Relaxed point defects in KAs3Mg4 (P4/mmm)

Each is one defect in a periodic cell, named by the atoms that it adds and removes. Nearby atoms may have rearranged, and its site needn't be the most stable one. Unless it was free, the lattice is the bulk crystal's, which may come from another functional.

One As vacancy (As17K6Mg24, charge -3), relaxed in r2SCAN:
47
Lattice="-4.435 8.87 0 0 -4.435 -10.3686 -8.87 -8.87 0" pbc="T T T"
K -4.377 -0.11 -10.283
K -4.481 -4.352 -10.246
As -11.06 -6.898 -8.223
As -6.707 -6.436 -8.205
As -2.299 -2.277 -8.231
As -6.642 -2.123 -8.216
As -6.681 2.227 -8.142
Mg -8.541 -11.176 -7.565
Mg -9.244 -2.16 -7.481
Mg -11.043 -4.437 -7.394
Mg -6.766 -8.868 -7.215
Mg -8.892 -6.628 -6.768
Mg -4.517 -6.613 -6.81
Mg -2.124 -4.408 -6.806
Mg -6.84 -4.273 -6.808
Mg -4.457 -2.204 -6.844
Mg -2.038 -0.166 -6.794
Mg -6.761 0.001 -6.784
Mg -4.378 2.194 -6.844
As -4.441 -4.423 -5.114
As -4.419 -0.011 -5.12
As -8.891 0.076 -5.087
As -4.414 4.363 -5.13
As -8.837 -8.795 -5.034
As -8.857 -4.5 -5.045
Mg -8.864 -2.219 -3.601
Mg -4.4 6.638 -3.616
Mg -11.091 -4.478 -3.526
Mg -4.418 -2.221 -3.471
Mg -6.673 0.018 -3.451
Mg -6.593 4.4 -3.471
Mg -6.668 -4.476 -3.411
Mg -11.068 0.03 -3.441
Mg -2.172 0.028 -3.436
Mg -8.854 2.211 -3.384
Mg -4.426 2.219 -3.442
Mg -8.846 -6.649 -3.343
As -11.066 -2.247 -2.167
As -6.645 -2.219 -2.117
As -2.171 -2.24 -2.136
As -6.62 2.21 -2.038
As -2.236 2.214 -2.025
As -6.606 -6.649 -1.933
K -9.012 -4.276 -0.069
K -8.738 -0.12 -0.064
K -4.546 8.629 -0.086
K -4.29 -4.243 -0.029

One As vacancy (As17K6Mg24, charge -1, atomic moments summing to 0.6 μB), relaxed in r2SCAN:
47
Lattice="-4.435 8.87 0 0 -4.435 -10.3686 -8.87 -8.87 0" pbc="T T T"
K -4.466 -4.4 -10.358
K -4.397 -0.069 -10.363
As -11.082 -6.7 -8.227
As -6.691 -6.579 -8.222
As -6.687 -2.182 -8.238
As -2.226 -2.216 -8.234
As -6.68 2.236 -8.204
Mg -8.714 -11.102 -7.07
Mg -11.078 -4.352 -7.08
Mg -9.059 -2.183 -7.064
Mg -6.682 -8.92 -7.044
Mg -2.198 -4.409 -6.851
Mg -4.455 -2.202 -6.888
Mg -6.707 0.003 -6.852
Mg -4.422 2.228 -6.871
Mg -8.881 -6.637 -6.808
Mg -4.484 -6.637 -6.844
Mg -6.725 -4.368 -6.838
Mg -2.17 -0.039 -6.84
As -4.446 -4.428 -5.162
As -4.432 -0.012 -5.183
As -4.426 4.403 -5.176
As -8.85 -8.857 -5.133
As -8.851 -4.46 -5.126
As -8.883 0.032 -5.142
Mg -4.411 6.631 -3.554
Mg -11.075 -4.468 -3.53
Mg -8.853 -2.227 -3.542
Mg -4.422 -2.228 -3.509
Mg -11.069 0.001 -3.465
Mg -6.651 0 -3.492
Mg -2.184 -0.004 -3.488
Mg -4.422 2.202 -3.503
Mg -6.625 4.409 -3.502
Mg -8.848 -6.664 -3.419
Mg -6.657 -4.459 -3.437
Mg -8.858 2.205 -3.437
As -11.067 -2.252 -2.153
As -2.188 -2.243 -2.153
As -6.635 -2.215 -2.13
As -6.619 2.203 -2.111
As -2.223 2.201 -2.105
As -6.628 -6.662 -2.009
K -8.997 -4.322 -0.005
K -4.31 -4.303 -0.036
K -8.741 -0.11 -0.017
K -4.538 8.714 -0.029

One As vacancy (As17K6Mg24, charge -2, atomic moments summing to 0.3 μB), relaxed in r2SCAN:
47
Lattice="-4.435 8.87 0 0 -4.435 -10.3686 -8.87 -8.87 0" pbc="T T T"
K -4.463 -4.354 -10.3
K -4.399 -0.093 -10.326
As -11.085 -6.728 -8.228
As -6.68 -6.572 -8.222
As -6.613 -2.177 -8.239
As -2.304 -2.22 -8.243
As -6.676 2.23 -8.186
Mg -8.696 -11.11 -7.301
Mg -9.071 -2.212 -7.281
Mg -11.072 -4.35 -7.099
Mg -6.692 -8.934 -7.021
Mg -4.412 2.222 -6.861
Mg -8.88 -6.641 -6.821
Mg -4.483 -6.644 -6.836
Mg -6.745 -4.365 -6.845
Mg -2.164 -4.4 -6.849
Mg -4.451 -2.205 -6.834
Mg -2.14 -0.059 -6.836
Mg -6.725 -0.011 -6.838
As -4.429 -0.002 -5.151
As -4.409 4.396 -5.166
As -8.842 -8.841 -5.108
As -8.864 -4.477 -5.114
As -4.44 -4.435 -5.146
As -8.901 0.038 -5.137
Mg -8.867 -2.223 -3.58
Mg -4.405 6.634 -3.582
Mg -11.087 -4.476 -3.513
Mg -4.422 -2.224 -3.482
Mg -6.675 0.009 -3.474
Mg -2.176 0.007 -3.462
Mg -4.425 2.216 -3.465
Mg -6.603 4.403 -3.488
Mg -8.849 -6.658 -3.392
Mg -6.673 -4.466 -3.436
Mg -11.073 0.019 -3.437
Mg -8.862 2.207 -3.412
As -11.067 -2.25 -2.156
As -6.646 -2.221 -2.135
As -2.181 -2.243 -2.145
As -6.626 2.204 -2.081
As -2.228 2.198 -2.07
As -6.619 -6.644 -1.981
K -8.991 -4.284 -0.047
K -4.311 -4.257 -0.03
K -8.763 -0.108 -0.039
K -4.526 8.659 -0.048

One interstitial As atom (As19K6Mg24, charge +1), loosely relaxed in r2SCAN:
49
Lattice="-4.435 8.87 0 0 -4.435 -10.3686 -8.87 -8.87 0" pbc="T T T"
K -8.983 -8.971 -10.365
As -11.096 -3.296 -10.365
K -8.772 -0.031 -10.357
As -11.1 -6.634 -8.265
As -6.632 -6.625 -8.219
As -6.644 -2.201 -8.227
As -2.256 -2.202 -8.228
As -11.087 -2.122 -8.159
As -6.693 2.216 -8.203
Mg -8.939 -11.067 -6.87
Mg -8.883 -6.623 -6.909
Mg -11.095 -4.455 -6.891
Mg -6.636 -4.424 -6.86
Mg -2.237 -4.429 -6.862
Mg -4.444 -2.2 -6.851
Mg -6.649 0.009 -6.862
Mg -2.238 0.032 -6.89
Mg -4.441 2.232 -6.904
Mg -6.657 -8.763 -6.828
Mg -4.438 -6.642 -6.837
Mg -8.811 -2.207 -6.847
As -8.847 -8.853 -5.184
As -4.442 -4.455 -5.159
As -8.864 -4.428 -5.178
As -8.894 -0.005 -5.155
As -4.428 0.004 -5.198
As -4.422 4.454 -5.218
Mg -8.927 -6.652 -3.511
Mg -11.093 -4.432 -3.496
Mg -6.643 -4.348 -3.528
Mg -8.871 -2.213 -3.451
Mg -4.413 -2.222 -3.511
Mg -11.088 -0.049 -3.453
Mg -6.613 -0.011 -3.516
Mg -2.221 -0.013 -3.516
Mg -8.788 2.21 -3.473
Mg -4.409 2.213 -3.545
Mg -6.624 4.422 -3.505
Mg -4.418 6.646 -3.496
As -6.641 -6.593 -2.185
As -2.212 -2.243 -2.171
As -11.086 -2.247 -2.107
As -6.61 -2.216 -2.141
As -6.587 2.201 -2.144
As -2.227 2.2 -2.141
K -0.686 -0.252 -0.004
K -8.172 -0.21 -0.006
K -4.431 0.024 -0.002
K -4.418 4.399 -0.009

One interstitial As atom (As19K6Mg24, charge +3), relaxed in r2SCAN:
49
Lattice="-4.435 8.87 0 0 -4.435 -10.3686 -8.87 -8.87 0" pbc="T T T"
K -0.78 -4.791 -10.361
K -8.332 -4.578 -10.36
K -4.456 -0.038 -10.359
As -11.103 -6.641 -8.271
As -6.64 -6.628 -8.265
As -11.002 -2.17 -8.239
As -6.65 -2.2 -8.226
As -2.237 -2.219 -8.244
As -6.688 2.203 -8.198
Mg -8.942 -11.116 -6.858
Mg -6.617 -8.741 -6.851
Mg -8.874 -6.643 -6.94
Mg -4.444 -6.634 -6.874
Mg -11.088 -4.511 -6.859
Mg -6.622 -4.445 -6.884
Mg -2.237 -4.445 -6.864
Mg -4.434 -2.21 -6.857
Mg -6.635 0.012 -6.861
Mg -2.234 0.02 -6.909
Mg -4.436 2.215 -6.896
Mg -8.727 -2.214 -6.753
As -8.808 -8.896 -5.219
As -4.441 -4.465 -5.157
As -8.853 -4.444 -5.158
As -8.901 -0.013 -5.15
As -4.421 -0.009 -5.197
As -4.393 4.452 -5.208
Mg -8.918 -6.682 -3.554
Mg -8.709 2.206 -3.558
Mg -11.072 -4.44 -3.456
Mg -6.619 -4.301 -3.54
Mg -4.412 -2.226 -3.5
Mg -11.074 -0.094 -3.468
Mg -2.221 -0.052 -3.531
Mg -6.593 -0.031 -3.498
Mg -4.395 2.196 -3.534
Mg -6.612 4.421 -3.496
Mg -4.411 6.627 -3.47
Mg -8.864 -2.213 -3.392
As -2.211 -2.258 -2.172
As -6.554 -6.597 -2.148
As -11.089 -2.241 -2.054
As -6.606 -2.217 -2.099
As -6.585 2.192 -2.134
As -2.183 2.16 -2.147
K -9.057 -4.3 -0.001
K -4.281 -4.256 -0.003
K -4.494 0.06 -0.004
As -11.42 1.255 -0.022

One interstitial As atom (As19K6Mg24, charge -1), loosely relaxed in r2SCAN:
49
Lattice="-4.435 8.87 0 0 -4.435 -10.3686 -8.87 -8.87 0" pbc="T T T"
K -8.849 -8.771 -10.296
K -8.783 -4.424 -10.283
As -2.174 -5.343 -8.716
As -6.63 1.055 -8.676
As -6.619 -6.642 -8.235
As -11.069 -6.542 -8.233
As -11.049 -2.152 -8.169
As -6.649 -2.348 -8.117
As -2.173 -1.928 -8.139
Mg -4.121 -6.551 -7.355
Mg -4.684 2.314 -7.324
Mg -8.836 -6.605 -6.855
Mg -4.405 -2.156 -6.879
Mg -8.818 -10.903 -6.836
Mg -6.509 -8.783 -6.818
Mg -6.543 -4.514 -6.784
Mg -11.138 -4.399 -6.835
Mg -8.853 -2.278 -6.799
Mg -2.277 0.203 -6.763
Mg -2.153 -4.062 -6.604
Mg -6.644 -0.228 -6.56
As -8.804 -8.785 -5.124
As -8.836 -4.441 -5.122
As -4.359 -4.432 -5.127
As -8.829 -0.029 -5.081
As -4.423 0.024 -5.079
As -4.394 4.484 -5.136
Mg -8.792 2.225 -3.551
Mg -8.818 -6.62 -3.457
Mg -11.048 -4.414 -3.478
Mg -6.581 -4.415 -3.473
Mg -11.021 0.008 -3.457
Mg -4.403 2.243 -3.54
Mg -4.389 6.687 -3.477
Mg -8.81 -2.218 -3.438
Mg -4.36 -2.202 -3.448
Mg -6.605 -0.003 -3.376
Mg -2.174 0.017 -3.439
Mg -6.596 4.468 -3.387
As -6.566 -6.636 -2.129
As -11.033 -2.213 -2.099
As -6.588 -2.24 -2.067
As -2.132 -2.181 -2.103
As -6.606 2.234 -2.098
As -2.18 2.246 -2.124
K -8.589 -8.616 -0.105
K -4.598 -4.618 -0.079
K -4.595 0.276 -0.106
K -4.146 4.445 -0.114

One interstitial As atom (As19K6Mg24, charge -3), loosely relaxed in r2SCAN:
49
Lattice="-4.435 8.87 0 0 -4.435 -10.3686 -8.87 -8.87 0" pbc="T T T"
K -8.979 -9.078 -10.318
K -4.139 -4.34 -10.265
K -4.454 0.124 -10.29
K -8.881 -4.466 -10.243
K -8.878 0.042 -10.221
As -4.511 4.543 -8.613
As -10.885 -6.805 -8.248
As -10.857 -1.917 -8.226
As -2.514 -1.948 -8.192
As -6.902 1.995 -8.207
As -6.639 -6.575 -8.117
As -6.659 -2.248 -8.099
Mg -11.23 -4.372 -7.271
Mg -8.897 -11.079 -7.235
Mg -2.147 -4.4 -7.156
Mg -4.463 2.396 -7.23
Mg -6.605 -8.788 -6.774
Mg -8.851 -6.667 -6.808
Mg -6.645 -4.421 -6.759
Mg -6.68 -0.023 -6.754
Mg -4.454 -6.669 -6.719
Mg -8.851 -2.167 -6.749
Mg -4.489 -2.164 -6.703
Mg -2.276 0.066 -6.744
As -8.847 -8.897 -5.11
As -4.406 -4.452 -5.092
As -8.872 -4.429 -5.146
As -4.489 4.366 -5.07
As -8.82 -0.007 -4.98
As -4.499 0.009 -5.031
Mg -11.129 -4.491 -3.578
Mg -4.433 6.543 -3.615
Mg -8.853 -6.643 -3.548
Mg -6.63 -4.464 -3.465
Mg -11.032 -0.058 -3.494
Mg -2.259 -0.022 -3.509
Mg -6.615 4.397 -3.452
Mg -8.839 -2.285 -3.409
Mg -4.437 -2.246 -3.419
Mg -8.825 2.21 -3.371
Mg -4.459 2.24 -3.441
Mg -6.631 -0.014 -3.295
As -11.077 -2.312 -2.168
As -2.178 2.187 -2.154
As -6.649 -6.686 -2.13
As -2.196 -2.237 -2.137
As -6.636 -2.294 -2.016
As -6.641 2.216 -1.966
K -8.781 -8.999 -1.062

One interstitial As atom (As19K6Mg24, charge +2, atomic moments summing to 0.5 μB), loosely relaxed in r2SCAN:
49
Lattice="-4.435 8.87 0 0 -4.435 -10.3686 -8.87 -8.87 0" pbc="T T T"
K -0.712 -4.754 -10.367
K -8.701 0.125 -10.365
As -11.102 -6.621 -8.271
As -6.634 -6.626 -8.252
As -11.074 -2.159 -8.178
As -6.648 -2.21 -8.236
As -2.246 -2.215 -8.238
As -6.691 2.216 -8.205
Mg -8.876 -6.628 -6.929
Mg -4.44 -6.642 -6.861
Mg -6.626 -4.438 -6.871
Mg -2.239 -4.438 -6.857
Mg -4.442 -2.205 -6.859
Mg -6.638 0.007 -6.875
Mg -2.243 0.03 -6.906
Mg -4.445 2.228 -6.898
Mg -8.962 -11.093 -6.84
Mg -6.649 -8.744 -6.846
Mg -11.095 -4.487 -6.845
Mg -8.769 -2.226 -6.808
As -8.833 -8.864 -5.206
As -8.856 -4.44 -5.158
As -8.902 -0.017 -5.171
As -4.424 -0.002 -5.204
As -4.414 4.452 -5.203
As -4.45 -4.471 -5.148
Mg -8.942 -6.67 -3.539
Mg -11.093 -4.432 -3.464
Mg -6.636 -4.322 -3.532
Mg -4.407 -2.221 -3.51
Mg -11.085 -0.079 -3.485
Mg -6.599 -0.021 -3.517
Mg -2.226 -0.026 -3.519
Mg -8.748 2.194 -3.519
Mg -4.403 2.202 -3.533
Mg -6.621 4.418 -3.49
Mg -4.421 6.638 -3.48
Mg -8.87 -2.213 -3.426
As -6.611 -6.609 -2.169
As -2.212 -2.247 -2.165
As -11.088 -2.233 -2.082
As -6.606 -2.213 -2.127
As -6.592 2.189 -2.136
As -2.208 2.185 -2.131
K -9.058 -4.388 0.001
K -8.217 -0.211 -0.004
K -4.438 0.038 -0.005
As -11.183 1.22 -0.002
K -4.434 4.386 -0.003

One interstitial As atom (As19K6Mg24, charge -2, atomic moments summing to 0.4 μB), loosely relaxed in r2SCAN:
49
Lattice="-4.435 8.87 0 0 -4.435 -10.3686 -8.87 -8.87 0" pbc="T T T"
K -8.896 -9.099 -10.32
K -8.848 -4.419 -10.27
K -4.152 -4.407 -10.266
K -4.48 0.089 -10.299
K -4.457 -8.819 -10.237
As -4.605 4.61 -8.545
As -11.045 -6.695 -8.26
As -6.685 -6.584 -8.155
As -2.344 -2.08 -8.204
As -10.862 -1.94 -8.217
As -6.91 2.003 -8.196
As -6.617 -2.25 -8.136
Mg -11.243 -4.321 -7.121
Mg -4.535 2.373 -7.089
Mg -8.821 -11.053 -7.027
Mg -2.195 -4.48 -6.961
Mg -8.909 -6.624 -6.861
Mg -6.613 -8.782 -6.796
Mg -6.649 -4.425 -6.788
Mg -8.825 -2.159 -6.779
Mg -4.439 -2.196 -6.76
Mg -6.679 -0.04 -6.775
Mg -2.27 0.06 -6.823
Mg -4.491 -6.694 -6.746
As -8.859 -8.89 -5.157
As -8.89 -4.423 -5.172
As -4.397 -4.459 -5.116
As -4.472 0.015 -5.103
As -8.827 -0.009 -5.013
As -4.474 4.384 -5.029
Mg -8.848 -6.641 -3.577
Mg -4.435 6.561 -3.569
Mg -11.113 -4.483 -3.53
Mg -6.63 -4.461 -3.488
Mg -4.431 -2.242 -3.458
Mg -11.03 -0.051 -3.513
Mg -2.249 -0.021 -3.543
Mg -8.846 -2.272 -3.428
Mg -8.816 2.199 -3.394
Mg -4.436 2.228 -3.432
Mg -6.618 4.399 -3.418
Mg -6.628 -0.018 -3.349
As -6.646 -6.682 -2.156
As -11.075 -2.286 -2.155
As -2.158 2.172 -2.16
As -6.628 -2.288 -2.061
As -2.206 -2.219 -2.137
As -6.627 2.195 -1.991
K -8.773 -8.975 -1.018

As in place of one K atom (As19K5Mg24, charge +2), loosely relaxed in r2SCAN:
48
Lattice="-4.435 8.87 0 0 -4.435 -10.3686 -8.87 -8.87 0" pbc="T T T"
K -8.695 -8.993 -10.291
K -9.295 -4.462 -10.271
K -4.389 0.269 -10.301
K -4.906 -4.458 -10.234
K -8.883 -0.12 -10.247
As -2.205 -2.209 -8.295
As -6.702 2.216 -8.254
As -11.065 -6.604 -8.207
As -11.032 -2.182 -8.153
As -6.699 -2.245 -8.176
As -6.638 -6.64 -8.147
Mg -2.214 -4.421 -6.957
Mg -2.204 0.016 -6.997
Mg -4.451 2.245 -6.957
Mg -8.855 -11.086 -6.925
Mg -11.072 -4.411 -6.852
Mg -4.427 -2.206 -6.937
Mg -6.678 -0.003 -6.88
Mg -6.599 -8.854 -6.804
Mg -8.863 -6.654 -6.835
Mg -4.416 -6.637 -6.811
Mg -6.648 -4.438 -6.793
Mg -8.858 -2.214 -6.76
As -4.474 0.022 -5.256
As -8.818 -8.893 -5.188
As -8.854 -4.498 -5.077
As -4.35 -4.378 -5.125
As -8.83 0.009 -5.092
As -4.404 4.439 -5.1
Mg -2.236 -0.002 -3.879
Mg -4.526 -2.14 -3.594
Mg -4.502 2.153 -3.565
Mg -8.719 -6.743 -3.472
Mg -11.031 -4.4 -3.506
Mg -6.607 4.394 -3.519
Mg -4.299 6.705 -3.502
Mg -6.59 -4.448 -3.41
Mg -8.819 -2.256 -3.413
Mg -10.996 -0.03 -3.375
Mg -6.679 0.017 -3.413
Mg -8.831 2.237 -3.447
As -2.22 -2.005 -2.178
As -2.208 1.987 -2.157
As -6.574 -6.661 -2.057
As -11.035 -2.297 -2.054
As -6.587 -2.217 -2.07
As -6.593 2.264 -2.064
As -1.499 -0.013 -0.974

As in place of one K atom (As19K5Mg24, charge -2), loosely relaxed in r2SCAN:
48
Lattice="-4.435 8.87 0 0 -4.435 -10.3686 -8.87 -8.87 0" pbc="T T T"
K -4.427 -8.828 -10.332
As -12.451 -5.179 -9.191
As -10.942 -6.925 -8.263
As -2.256 -2.174 -8.265
As -6.66 -6.581 -8.225
As -6.659 -2.162 -8.215
As -10.967 -1.956 -8.234
As -6.829 2.067 -8.232
Mg -2.062 -4.484 -7.163
Mg -8.822 -11.122 -7.055
Mg -11.142 -4.362 -7.134
Mg -4.45 2.268 -7.12
Mg -6.667 -4.383 -6.917
Mg -4.438 -2.235 -6.881
Mg -6.627 -8.761 -6.805
Mg -8.828 -6.609 -6.837
Mg -4.474 -6.631 -6.816
Mg -8.862 -2.131 -6.837
Mg -6.673 0.002 -6.784
Mg -2.283 -0.095 -6.739
As -8.902 -4.412 -5.26
As -4.447 4.442 -5.268
As -8.893 -8.854 -5.196
As -4.437 -4.424 -5.226
As -8.875 0.016 -5.077
As -4.467 -0.006 -5.147
Mg -11.118 -4.437 -3.64
Mg -6.651 -4.433 -3.584
Mg -4.449 2.253 -3.589
Mg -6.652 4.441 -3.61
Mg -4.455 6.639 -3.561
Mg -8.893 -6.646 -3.508
Mg -8.879 -2.241 -3.499
Mg -4.453 -2.235 -3.525
Mg -8.859 2.241 -3.492
Mg -11.122 -0.009 -3.447
Mg -6.662 -0.002 -3.409
Mg -2.229 0.008 -3.425
As -6.655 -6.611 -2.193
As -11.098 -2.284 -2.221
As -2.236 -2.259 -2.198
As -6.628 2.264 -2.158
As -2.252 2.27 -2.203
As -6.658 -2.271 -2.137
K -8.894 -4.735 -0.048
K -9.374 0.001 -0.039
K -4.325 0.146 -0.016
K -4.449 4.964 -0.045

As in place of one K atom (As19K5Mg24, charge -4), loosely relaxed in r2SCAN:
48
Lattice="-4.435 8.87 0 0 -4.435 -10.3686 -8.87 -8.87 0" pbc="T T T"
K -9.542 -4.486 -10.282
K -8.889 -0.045 -10.196
As -4.434 4.684 -9.584
Mg -4.431 2.367 -8.797
As -10.829 -6.867 -8.191
As -2.544 -1.959 -8.215
As -6.918 1.961 -8.224
As -6.663 -2.21 -8.074
As -10.809 -1.958 -8.139
As -6.668 -6.666 -8.034
Mg -8.894 -11.092 -7.881
Mg -11.608 -4.453 -7.493
Mg -1.733 -4.472 -7.502
Mg -6.652 -4.436 -6.789
Mg -4.453 -6.661 -6.677
Mg -8.861 -6.606 -6.652
Mg -4.472 -2.276 -6.667
Mg -6.553 0.002 -6.675
Mg -6.677 -8.851 -6.618
Mg -8.822 -2.192 -6.633
Mg -2.315 0.029 -6.64
As -4.469 4.582 -5.318
As -4.47 -4.457 -5.087
As -8.772 -4.408 -5.061
As -8.861 -8.773 -4.995
As -4.457 -0.147 -4.97
As -8.826 0.009 -4.93
Mg -4.444 2.278 -3.87
Mg -11.127 -4.402 -3.78
Mg -6.6 4.469 -3.698
Mg -4.422 6.648 -3.626
Mg -6.615 -4.442 -3.429
Mg -8.839 -2.247 -3.359
Mg -2.191 -0.019 -3.354
Mg -8.824 2.25 -3.361
Mg -8.854 -6.626 -3.325
Mg -4.411 -2.283 -3.337
Mg -11.124 0 -3.278
Mg -6.59 -0.018 -3.263
As -2.335 2.32 -2.289
As -11.105 -2.346 -2.155
As -6.525 2.31 -2.198
As -2.136 -2.318 -2.122
As -6.593 -6.606 -2.008
As -6.634 -2.275 -1.951
K -4.456 3.911 -0.276
K -9.013 -4.363 -0.12
K -3.632 -0.014 -0.014

As in place of one K atom (As19K5Mg24, charge +1, atomic moments summing to 0.5 μB), loosely relaxed in r2SCAN:
48
Lattice="-4.435 8.87 0 0 -4.435 -10.3686 -8.87 -8.87 0" pbc="T T T"
K -8.719 -9.019 -10.299
K -9.295 -4.463 -10.285
K -8.882 -0.097 -10.259
K -4.392 0.271 -10.308
K -4.861 -4.451 -10.242
As -2.203 -2.202 -8.261
As -11.054 -6.627 -8.208
As -6.633 -6.638 -8.154
As -11.033 -2.178 -8.167
As -6.684 -2.224 -8.18
As -6.695 2.201 -8.233
Mg -2.206 -4.429 -6.956
Mg -2.195 0.012 -6.964
Mg -8.843 -11.089 -6.91
Mg -11.066 -4.419 -6.876
Mg -4.424 -2.199 -6.913
Mg -6.675 -0.001 -6.857
Mg -4.438 2.239 -6.942
Mg -6.602 -8.857 -6.805
Mg -8.854 -6.655 -6.832
Mg -4.418 -6.644 -6.808
Mg -6.648 -4.427 -6.812
Mg -8.859 -2.212 -6.775
As -8.811 -8.891 -5.173
As -4.464 0.019 -5.223
As -8.846 -4.476 -5.11
As -4.36 -4.378 -5.132
As -8.845 0.007 -5.094
As -4.395 4.422 -5.125
Mg -2.215 -0.003 -3.833
Mg -4.513 -2.147 -3.551
Mg -8.747 -6.727 -3.467
Mg -11.021 -4.415 -3.536
Mg -8.839 2.241 -3.452
Mg -4.493 2.16 -3.533
Mg -6.601 4.401 -3.537
Mg -4.326 6.689 -3.493
Mg -6.605 -4.44 -3.429
Mg -8.822 -2.249 -3.43
Mg -11.019 -0.029 -3.375
Mg -6.69 0.018 -3.412
As -2.213 -2.066 -2.192
As -2.202 2.043 -2.171
As -6.586 -6.65 -2.075
As -11.038 -2.312 -2.077
As -6.609 -2.217 -2.073
As -6.613 2.27 -2.075
As -1.522 -0.011 -0.955

As in place of one K atom (As19K5Mg24, charge -1, atomic moments summing to 0.5 μB), relaxed in r2SCAN:
48
Lattice="-4.435 8.87 0 0 -4.435 -10.3686 -8.87 -8.87 0" pbc="T T T"
As -12.609 -5.038 -9.099
As -11.02 -6.769 -8.284
As -6.675 -6.63 -8.257
As -6.663 -2.182 -8.257
As -11.008 -2.103 -8.257
As -2.261 -2.144 -8.28
As -6.742 2.131 -8.257
Mg -2.136 -4.439 -7.066
Mg -8.856 -11.15 -7.033
Mg -6.65 -8.828 -6.857
Mg -4.463 -6.647 -6.871
Mg -11.145 -4.385 -6.922
Mg -6.65 -4.406 -6.942
Mg -8.854 -2.181 -6.87
Mg -4.449 -2.214 -6.902
Mg -4.475 2.287 -6.928
Mg -8.83 -6.603 -6.838
Mg -2.276 -0.052 -6.78
Mg -6.67 -0.004 -6.847
As -4.42 -4.425 -5.262
As -8.899 -8.849 -5.229
As -8.886 -4.423 -5.24
As -8.878 0.007 -5.157
As -4.459 0.02 -5.181
As -4.456 4.458 -5.198
Mg -11.105 -4.429 -3.562
Mg -6.636 -4.432 -3.581
Mg -6.663 4.44 -3.566
Mg -8.878 -6.65 -3.499
Mg -8.87 -2.234 -3.513
Mg -4.442 -2.225 -3.547
Mg -11.104 0.004 -3.479
Mg -6.66 0.002 -3.461
Mg -8.856 2.234 -3.537
Mg -4.446 2.253 -3.532
Mg -4.452 6.661 -3.518
Mg -2.224 0.011 -3.448
As -6.629 -6.617 -2.203
As -6.643 -2.252 -2.17
As -11.08 -2.243 -2.199
As -2.245 -2.244 -2.188
As -6.652 2.239 -2.159
As -2.235 2.253 -2.181
K -8.868 -4.767 -0.063
K -9.241 -0.001 -0.057
K -4.462 4.81 -0.059
K -4.428 -4.401 -0.02
K -4.283 0.136 -0.045

As in place of one K atom (As19K5Mg24, charge -3, atomic moments summing to 0.5 μB), relaxed in r2SCAN:
48
Lattice="-4.435 8.87 0 0 -4.435 -10.3686 -8.87 -8.87 0" pbc="T T T"
K -9.498 -4.45 -10.367
K -4.45 -8.841 -10.296
As -4.438 4.483 -9.108
As -10.957 -6.78 -8.277
As -2.354 -2.042 -8.293
As -6.689 -6.649 -8.17
As -6.641 -2.206 -8.187
As -10.845 -1.946 -8.225
As -6.927 1.974 -8.244
Mg -4.503 2.413 -7.4
Mg -8.829 -11.216 -7.274
Mg -2.079 -4.465 -7.264
Mg -11.258 -4.37 -7.262
Mg -6.652 -4.428 -6.914
Mg -4.499 -6.698 -6.772
Mg -8.873 -6.642 -6.815
Mg -8.815 -2.164 -6.772
Mg -4.441 -2.212 -6.842
Mg -6.662 -0.03 -6.758
Mg -2.236 0.019 -6.781
Mg -6.635 -8.82 -6.745
As -8.859 -4.425 -5.212
As -4.4 -4.448 -5.232
As -4.461 4.477 -5.241
As -8.858 -8.88 -5.146
As -4.446 -0.025 -5.143
As -8.849 -0.009 -5.002
Mg -11.111 -4.436 -3.667
Mg -4.43 2.258 -3.655
Mg -6.617 -4.448 -3.583
Mg -6.617 4.438 -3.606
Mg -4.433 6.624 -3.552
Mg -8.853 -6.658 -3.502
Mg -4.423 -2.251 -3.529
Mg -2.198 -0.012 -3.474
Mg -8.849 -2.267 -3.436
Mg -11.102 -0.031 -3.404
Mg -6.615 -0.011 -3.359
Mg -8.81 2.227 -3.449
As -2.236 2.257 -2.251
As -6.615 -6.617 -2.166
As -11.084 -2.314 -2.171
As -2.217 -2.263 -2.186
As -6.609 -2.296 -2.112
As -6.571 2.271 -2.138
K -3.791 0.037 -0.05
K -4.449 4.672 -0.077
K -8.878 -4.823 -0.029

As in place of one Mg atom (As19K6Mg23, charge +3), relaxed in r2SCAN:
48
Lattice="-4.435 8.87 0 0 -4.435 -10.3686 -8.87 -8.87 0" pbc="T T T"
As -11.098 -6.637 -8.306
As -6.641 -6.645 -8.299
As -6.652 -2.208 -8.272
As -6.685 2.242 -8.3
As -11.35 -2.212 -8.126
As -1.942 -2.193 -8.095
Mg -8.852 -6.606 -6.994
Mg -4.465 2.195 -6.995
Mg -6.633 -8.765 -6.853
Mg -4.439 -6.645 -6.907
Mg -6.635 -4.441 -6.909
Mg -6.673 0.024 -6.922
Mg -11.09 -4.53 -6.837
Mg -2.243 -4.515 -6.85
Mg -8.859 -2.225 -6.802
Mg -4.456 -2.201 -6.787
Mg -2.219 0.115 -6.834
As -8.847 -11.075 -6.643
As -8.864 -8.915 -5.193
As -8.871 -4.461 -5.211
As -4.432 -4.432 -5.209
As -8.886 -0.011 -5.216
As -4.427 0.024 -5.22
As -4.448 4.483 -5.193
Mg -11.066 -4.444 -3.481
Mg -6.62 -4.43 -3.492
Mg -8.848 -2.236 -3.512
Mg -4.441 -2.216 -3.511
Mg -11.045 -0.017 -3.451
Mg -6.66 -0.022 -3.535
Mg -2.222 -0.029 -3.489
Mg -8.862 2.213 -3.531
Mg -6.676 4.442 -3.498
Mg -8.837 -6.585 -3.402
Mg -4.419 2.129 -3.439
Mg -4.423 6.64 -3.361
As -6.636 2.213 -2.184
As -6.615 -6.664 -2.113
As -11.052 -2.244 -2.123
As -6.639 -2.222 -2.148
As -2.228 -2.23 -2.136
As -2.198 2.191 -2.137
K -4.347 -4.319 -0.08
K -8.744 -0.109 -0.097
K -4.536 -0.15 -0.067
K -4.555 4.535 -0.077
K -8.83 -4.356 -0.034
K -4.461 8.828 -0.027
